Relaxed crystal structures

Y4CI5 (C2/m), relaxed in r2SCAN+rVV10:
{"group": "C2/m", "cell": {"a": 18.564, "b": 3.958, "c": 8.492, "beta": 103.07}, "sites": [["Y", "4i", 0.1331, 0, 0.0672], ["Y", "4i", 0.4997, 0, 0.1905], ["C", "2a", 0, 0, 0], ["I", "2c", 0, 0, 0.5], ["I", "4i", 0.3295, 0, 0.1806], ["I", "4i", 0.3332, 0, 0.6529]]}

Y6C2I7 (C2/m), relaxed in r2SCAN+rVV10:
{"group": "C2/m", "cell": {"a": 21.612, "b": 3.918, "c": 12.439, "beta": 123.46}, "sites": [["Y", "4i", 0.6371, 0, 0.0577], ["Y", "4i", 0.2669, 0, 0.3231], ["Y", "4i", 0.8101, 0, 0.1302], ["C", "4i", 0.2203, 0, 0.1001], ["I", "2a", 0, 0, 0], ["I", "4i", 0.6604, 0, 0.333], ["I", "4i", 0.4455, 0, 0.2289], ["I", "4i", 0.8937, 0, 0.4413]]}

Y3CI4 (P21/m), relaxed in r2SCAN+rVV10:
{"group": "P2_1/m", "cell": {"a": 10.387, "b": 3.947, "c": 12.491, "beta": 106.83}, "sites": [["Y", "2e", 0.2143, 0.25, 0.2188], ["Y", "2e", 0.9693, 0.75, 0.3002], ["Y", "2e", 0.8919, 0.25, 0.0466], ["C", "2e", 0.0496, 0.75, 0.1414], ["I", "2e", 0.4332, 0.75, 0.3417], ["I", "2e", 0.1582, 0.25, 0.4578], ["I", "2e", 0.3506, 0.25, 0.0391], ["I", "2e", 0.7413, 0.25, 0.2429]]}

Y3CI4 (C2/m), relaxed in r2SCAN+rVV10:
{"group": "C2/m", "cell": {"a": 21.896, "b": 3.949, "c": 11.838, "beta": 107.34}, "sites": [["Y", "4i", 0.8788, 0, 0.1779], ["Y", "4i", 0.297, 0, 0.3404], ["Y", "4i", 0.7152, 0, 0.0821], ["C", "4i", 0.2972, 0, 0.1406], ["I", "4i", 0.4914, 0, 0.2458], ["I", "4i", 0.9023, 0, 0.4534], ["I", "4i", 0.8988, 0, 0.9379], ["I", "4i", 0.6929, 0, 0.3484]]}

Y4C2I5 (C2/m), relaxed in r2SCAN+rVV10:
{"group": "C2/m", "cell": {"a": 19.394, "b": 3.907, "c": 8.462, "beta": 103.02}, "sites": [["Y", "4i", 0.1518, 0, 0.0795], ["Y", "4i", 0.5011, 0, 0.1866], ["C", "4i", 0.0372, 0, 0.0179], ["I", "2c", 0, 0, 0.5], ["I", "4i", 0.3299, 0, 0.1882], ["I", "4i", 0.3352, 0, 0.6422]]}

Y5C2I8 (C2/m), relaxed in r2SCAN+rVV10:
{"group": "C2/m", "cell": {"a": 22.532, "b": 3.993, "c": 14.084, "beta": 131.43}, "sites": [["Y", "4i", 0.1683, 0, 0.1503], ["Y", "4i", 0.5126, 0, 0.1242], ["Y", "2c", 0, 0, 0.5], ["C", "4i", 0.041, 0, 0.0367], ["I", "4i", 0.0369, 0, 0.3242], ["I", "4i", 0.3672, 0, 0.332], ["I", "4i", 0.7036, 0, 0.3439], ["I", "4i", 0.6653, 0, 0.9846]]}

Y6C3I7 (Cm), relaxed in r2SCAN+rVV10:
{"group": "Cm", "cell": {"a": 21.675, "b": 3.908, "c": 12.876, "beta": 124.06}, "sites": [["Y", "2a", 0.3851, 0, 0.0561], ["Y", "2a", 0.0135, 0, 0.3231], ["Y", "2a", 0.5617, 0, 0.1482], ["Y", "2a", 0.9432, 0, 0.8716], ["Y", "2a", 0.4749, 0, 0.6334], ["Y", "2a", 0.1049, 0, 0.9281], ["C", "2a", 0.9677, 0, 0.1117], ["C", "2a", 0.5304, 0, 0.9516], ["C", "2a", 0.5173, 0, 0.8334], ["I", "2a", 0.4014, 0, 0.3187], ["I", "2a", 0.6434, 0, 0.4446], ["I", "2a", 0.3079, 0, 0.7766], ["I", "2a", 0.1928, 0, 0.2193], ["I", "2a", 0.0895, 0, 0.6564], ["I", "2a", 0.8501, 0, 0.5513], ["I", "2a", 0.7425, 0, 0.9885]]}

Y6C3I7 (Cm), relaxed in PBE:
{"group": "Cm", "cell": {"a": 21.849, "b": 3.935, "c": 13.297, "beta": 122.69}, "sites": [["Y", "2a", 0.3851, 0, 0.0561], ["Y", "2a", 0.0082, 0, 0.308], ["Y", "2a", 0.5595, 0, 0.1439], ["Y", "2a", 0.9458, 0, 0.8822], ["Y", "2a", 0.4795, 0, 0.6515], ["Y", "2a", 0.1053, 0, 0.9326], ["C", "2a", 0.9658, 0, 0.1068], ["C", "2a", 0.5313, 0, 0.9561], ["C", "2a", 0.5195, 0, 0.8429], ["I", "2a", 0.4018, 0, 0.3146], ["I", "2a", 0.635, 0, 0.4309], ["I", "2a", 0.3133, 0, 0.789], ["I", "2a", 0.1883, 0, 0.2117], ["I", "2a", 0.0913, 0, 0.6693], ["I", "2a", 0.8559, 0, 0.5652], ["I", "2a", 0.7425, 0, 0.9912]]}

Y5I8 (C2/m), relaxed in r2SCAN+rVV10:
{"group": "C2/m", "cell": {"a": 22.239, "b": 4.117, "c": 14.591, "beta": 133.95}, "sites": [["Y", "4i", 0.1325, 0, 0.1203], ["Y", "4i", 0.5165, 0, 0.1504], ["Y", "2c", 0, 0, 0.5], ["I", "4i", 0.0404, 0, 0.3384], ["I", "4i", 0.3646, 0, 0.3256], ["I", "4i", 0.7077, 0, 0.3381], ["I", "4i", 0.6708, 0, 1.0045]]}

Y3CI3 (P21/m), relaxed in r2SCAN+rVV10:
{"group": "P2_1/m", "cell": {"a": 8.597, "b": 3.906, "c": 11.702, "beta": 92.13}, "sites": [["Y", "2e", 0.2951, 0.25, 0.1174], ["Y", "2e", 0.114, 0.75, 0.3178], ["Y", "2e", 0.9188, 0.25, 0.1004], ["C", "2e", 0.1185, 0.75, 0.1149], ["I", "2e", 0.3801, 0.25, 0.3754], ["I", "2e", 0.3845, 0.25, 0.8656], ["I", "2e", 0.8549, 0.25, 0.3764]]}
